Relaxed surfaces of Si2N2CO3 (R32)

Miller indices refer to the conventional cell with roughly a = 5.0 Å, c = 20.6 Å. A slab's termination, or an adsorbate's site, needn't be the most stable one. Unless it was free, the lattice is the bulk crystal's, which may come from another functional.

A (10-11) slab (6 C, 12 N, 18 O and 12 Si atoms), relaxed in r2SCAN+rVV10 with the first 18 atoms held:
48
Lattice="7.4182 0 0 3.327 9.3623 0 0 0 26.3525" pbc="T T F"
O 4.376 0.558 11.071
O 6.039 5.239 11.071
Si 4.315 1.103 12.586
Si 5.979 5.784 12.586
O 5.373 2.307 12.758
O 7.036 6.988 12.758
N 2.77 1.652 12.93
N 4.434 6.333 12.93
C 1.664 2.045 13.176
C 3.327 6.726 13.176
N 7.975 2.438 13.423
N 9.638 7.119 13.423
O 6.37 4.589 13.594
O 8.033 9.27 13.594
Si 6.43 2.987 13.766
Si 8.094 7.668 13.766
O 6.039 2.603 15.282
O 7.703 7.284 15.282
O 6.866 7.575 7.569
O 4.091 0.652 8.617
O 6.279 5.143 8.628
Si 6.436 8.706 8.728
Si 7.257 6.454 8.751
N 8.882 5.944 8.922
N 4.813 9.227 8.854
C 0.387 0.269 9.177
C 2.568 5.546 9.24
N 6.704 0.668 9.498
N 3.673 5.157 9.559
Si 5.111 1.251 9.748
O 5.179 2.906 9.785
Si 5.269 4.558 9.779
O 6.821 7.585 9.897
N 2.083 5.503 16.442
Si 5.794 3.686 16.52
N 4.224 4.362 16.465
C 3.154 4.934 16.46
O 6.866 4.94 16.547
Si 7.936 6.194 16.495
O 5.221 0.246 16.63
C 1.505 0.261 17.807
N 0.348 0.614 17.81
Si 6.122 1.02 17.796
O 5.97 2.651 17.777
O 7.756 7.212 17.768
Si 7.628 8.844 17.791
N 5.988 9.273 17.799
O 5.209 0.25 18.965

A (10-11) slab (3 C, 6 N, 9 O and 6 Si atoms), relaxed in r2SCAN+rVV10 with the first 8 atoms held:
24
Lattice="4.968 0 0 -2.484 6.99 0 0 0 24.837" pbc="T T F"
O 2.977 3.936 11.071
Si 2.484 3.697 12.586
O 0.995 4.29 12.758
N 2.484 2.057 12.93
C 2.484 0.883 13.176
N 0 6.698 13.423
O -1.489 4.465 13.594
Si 0 5.059 13.766
O 0.711 2.21 7.053
Si 0.119 2.157 8.513
O 3.669 2.896 8.758
N 2.118 5.106 8.802
C 2.267 6.305 8.847
N -0.126 0.509 8.916
Si 2.492 3.624 9.543
O 1.151 2.739 9.653
O 0.487 4.81 15.296
Si 0.209 4.772 16.863
N 0.53 0.818 17.218
O -1.331 5.151 17.203
C 0.504 2.025 17.337
N 0.535 3.221 17.463
O 1.145 5.855 17.626
Si 2.687 6.282 17.873

A (11-20) slab (10 C, 20 N, 30 O and 20 Si atoms), relaxed in r2SCAN+rVV10 with the first 32 atoms held:
80
Lattice="7.4182 0 0 0.7642 15.8711 0 0 0 26.1399" pbc="T T F"
Si 3.103 2.856 10.833
N 4.648 3.504 10.833
C 5.755 3.968 10.833
N 6.862 4.432 10.833
Si 0.988 5.079 10.833
Si 7.194 10.792 10.833
N 1.321 11.439 10.833
C 2.428 11.903 10.833
N 3.535 12.367 10.833
Si 5.079 13.015 10.833
O 2.046 3.968 11.326
O 6.137 11.903 11.326
O 3.042 1.59 11.828
O 1.049 6.345 11.828
O 7.134 9.526 11.828
O 5.14 14.281 11.828
C 0 0 13.317
N 1.107 0.464 13.317
Si 2.652 1.112 13.317
Si 1.44 6.824 13.317
N 2.984 7.471 13.317
C 4.091 7.936 13.317
N 5.198 8.4 13.317
Si 6.743 9.047 13.317
Si 5.531 14.759 13.317
N 7.076 15.407 13.317
O 3.709 0 13.81
O 0.382 7.936 13.81
O 2.712 2.378 14.312
O 1.379 5.558 14.312
O 6.803 10.313 14.312
O 5.47 13.493 14.312
O 3.538 0.069 7.806
O 0.554 7.868 7.805
N 0.841 0.426 8.646
N 3.251 7.513 8.647
C 7.093 0.233 8.896
Si 2.472 0.707 8.933
Si 1.62 7.229 8.932
C 4.418 7.702 8.896
Si 7.113 8.599 9.047
Si 5.16 15.206 9.048
N 5.919 0.076 9.129
N 5.592 7.855 9.131
O 6.873 10.189 9.332
O 5.398 13.615 9.33
O 2.697 2.268 9.354
O 1.396 5.671 9.355
O 0.906 8.161 10.082
O 3.95 15.646 10.082
N 1.682 11.152 15.48
N 4.518 3.918 15.553
C 5.64 4.301 15.75
Si 7.501 10.758 15.685
C 2.817 11.533 15.658
Si 3.084 3.031 15.756
Si 0.925 5.229 15.824
N 3.965 11.843 15.802
Si 5.313 12.887 15.805
N 6.752 4.734 15.927
O 6.593 11.958 16.247
O 1.938 4.069 16.294
O 1.037 6.666 16.627
O 7.447 9.404 16.714
O 3.298 1.847 16.808
O 5.111 14.084 16.83
Si 0.966 8.079 17.364
C 3.714 8.635 17.633
N 2.509 8.691 17.567
N 1.312 0.276 17.7
N 4.923 8.588 17.673
N 7.151 15.581 17.709
C 0.904 15.866 17.756
Si 2.743 1.137 18.177
Si 5.696 14.776 18.204
Si 6.332 9.309 18.373
O 3.857 0.043 18.589
O 7.412 8.061 18.662
O 2.26 2.141 19.288
O 6.12 13.731 19.299

A (10-10) slab (16 C, 32 N, 48 O and 32 Si atoms), relaxed in r2SCAN+rVV10 with the first 48 atoms held:
128
Lattice="9.9359 0 0 0 20.5239 0 0 0 25.193" pbc="T T F"
O 0.995 17.103 10.872
O 5.963 17.103 10.872
C 2.484 0 11.162
C 7.452 0 11.162
N 2.484 1.2 11.162
N 7.452 1.2 11.162
Si 2.484 2.875 11.162
Si 7.452 2.875 11.162
O 0.493 10.262 11.162
O 5.461 10.262 11.162
Si 2.484 17.649 11.162
Si 7.452 17.649 11.162
N 2.484 19.324 11.162
N 7.452 19.324 11.162
O 0.995 3.421 11.452
O 5.963 3.421 11.452
O 3.479 3.421 12.306
O 8.447 3.421 12.306
Si 0 3.966 12.596
Si 4.968 3.966 12.596
N 0 5.641 12.596
N 4.968 5.641 12.596
C 0 6.841 12.596
C 4.968 6.841 12.596
N 0 8.041 12.596
N 4.968 8.041 12.596
Si 0 9.717 12.596
Si 4.968 9.717 12.596
O 2.977 17.103 12.596
O 7.945 17.103 12.596
O 3.479 10.262 12.886
O 8.447 10.262 12.886
O 0.995 10.262 13.741
O 5.963 10.262 13.741
O 0.493 3.421 14.031
O 5.461 3.421 14.031
Si 2.484 10.807 14.031
Si 7.452 10.807 14.031
N 2.484 12.482 14.031
N 7.452 12.482 14.031
C 2.484 13.683 14.031
C 7.452 13.683 14.031
N 2.484 14.883 14.031
N 7.452 14.883 14.031
Si 2.484 16.558 14.031
Si 7.452 16.558 14.031
O 0.995 17.103 14.321
O 5.963 17.103 14.321
O 3.099 10.034 6.713
O 1.648 3.45 7.287
O 8.679 3.706 7.3
Si 0.624 18.608 7.446
O 5.951 3.629 7.766
Si 0.146 3.367 7.996
Si 2.687 9.804 8.203
O 5.477 16.893 8.218
Si 7.365 4.026 8.266
N 3 5.761 8.281
O 0.466 17.233 8.273
C 2.918 6.964 8.426
C 0.16 0.577 8.519
N 7.494 5.773 8.492
N 0.235 19.873 8.525
N 0.056 1.761 8.61
Si 2.175 4.34 8.595
C 7.724 6.909 8.646
N 2.914 8.148 8.616
O 1.146 10.19 8.606
O 6.109 10.139 8.703
N 8.042 8.101 8.832
Si 7.575 9.632 8.938
O 0.592 4.523 9.086
O 3.57 10.636 9.321
O 8.63 10.726 9.301
N 0.066 14.925 9.572
O 7.874 3.448 9.717
O 2.948 3.47 9.723
Si 0.292 10.939 9.723
Si 5.074 10.931 9.741
N 5.496 12.543 9.75
C 0.304 13.757 9.684
Si 0.006 16.6 9.71
Si 4.978 16.582 9.678
N 0.567 12.583 9.797
C 5.172 13.715 9.8
N 4.885 14.869 9.887
O 3.479 17.124 10.017
O 8.453 17.088 10.026
O 3.485 17.118 15.167
O 8.447 17.083 15.176
N 9.853 19.337 15.306
N 0.528 1.14 15.443
N 5.535 1.099 15.396
C 0.204 20.491 15.393
Si 5.26 2.743 15.47
Si 0.106 2.752 15.452
O 2.906 10.235 15.476
O 7.916 10.212 15.47
Si 0.01 17.625 15.515
Si 4.974 17.607 15.483
C 5.272 20.449 15.509
N 5.034 19.281 15.621
O 3.662 2.956 15.892
O 8.538 3.046 15.872
O 5.56 9.159 16.107
Si 2.607 4.051 16.255
N 3.074 5.582 16.361
O 1.141 3.544 16.49
C 2.756 6.773 16.547
O 6.114 3.493 16.587
N 7.882 5.534 16.577
Si 7.143 9.343 16.598
N 5.024 11.922 16.583
N 2.526 7.91 16.701
C 5.128 13.106 16.674
N 5.203 14.333 16.668
C 7.886 6.719 16.767
N 7.968 7.922 16.912
Si 2.397 9.657 16.927
O 5.434 16.973 16.92
Si 7.655 3.878 16.99
O 0.51 17.313 16.975
Si 5.114 10.316 17.197
O 0.983 10.054 17.427
Si 5.592 15.598 17.747
O 3.711 9.976 17.893
O 6.616 10.232 17.906
O 8.067 3.649 18.48
